Relaxed crystal structures

Hf4Si2As6H (Cmm2), no spin, relaxed in r2SCAN:
{"group": "Cmm2", "cell": {"a": 7.364, "b": 7.319, "c": 8.208}, "sites": [["As", "2a", 0, 0, 0.98], ["As", "2b", 0, 0.5, -0.0202], ["Si", "4c", 0.25, 0.25, -0.0203], ["Hf", "4d", 0.2523, 0, 0.2429], ["Hf", "4e", 0, 0.2492, 0.7156], ["As", "4d", 0.2517, 0, 0.5964], ["As", "4e", 0, 0.2614, 0.3747], ["H", "2a", 0, 0, 0.3336]]}

Hf4Ge4Si4H (Cm), no spin, relaxed in r2SCAN:
{"group": "Cm", "cell": {"a": 7.512, "b": 7.497, "c": 7.587, "beta": 104.23}, "sites": [["Hf", "2a", 0, 0, 0], ["Hf", "2a", 0.4983, 0, 0.0004], ["Hf", "4b", 0.1016, 0.2525, 0.4124], ["Ge", "2a", 0.1755, 0, 0.7071], ["Ge", "2a", 0.6755, 0, 0.7081], ["Ge", "4b", 0.4258, 0.2501, 0.7068], ["Si", "2a", 0.3098, 0, 0.3094], ["Si", "2a", 0.8349, 0, 0.3111], ["Si", "4b", 0.2728, 0.2516, 0.1009], ["H", "2a", 0.5356, 0, 0.2903]]}

Hf2GeSi3 (Pmmn), relaxed in r2SCAN:
{"group": "Pmmn", "origin": 1, "cell": {"a": 3.691, "b": 3.674, "c": 14.683}, "sites": [["Ge", "2b", 0, 0.5, 0.0006], ["Si", "2a", 0, 0, 0.4998], ["Hf", "2a", 0, 0, 0.851], ["Hf", "2b", 0, 0.5, 0.6427], ["Si", "2a", 0, 0, 0.2007], ["Si", "2b", 0, 0.5, 0.3057]]}

Hf2GeSi3 (I-4m2), relaxed in r2SCAN:
{"group": "I-4m2", "cell": {"a": 3.685, "c": 29.303}, "sites": [["Ge", "2a", 0, 0, 0], ["Ge", "2b", 0, 0, 0.5], ["Si", "2c", 0, 0.5, 0.25], ["Si", "2d", 0, 0.5, 0.75], ["Hf", "4f", 0, 0.5, 0.0745], ["Si", "4f", 0, 0.5, 0.8996], ["Si", "4e", 0, 0, 0.1528], ["Hf", "4e", 0, 0, 0.3215]]}

Hf2GeSi3 (C2), relaxed in r2SCAN:
{"group": "C2", "cell": {"a": 5.074, "b": 8.683, "c": 5.132, "beta": 119.62}, "sites": [["Hf", "2a", 0, 0, 0], ["Hf", "2b", 0, 0.7484, 0.5], ["Ge", "2a", 0, 0.3425, 0], ["Si", "2a", 0, 0.6554, 0], ["Si", "2b", 0, 0.0957, 0.5], ["Si", "2b", 0, 0.4065, 0.5]]}
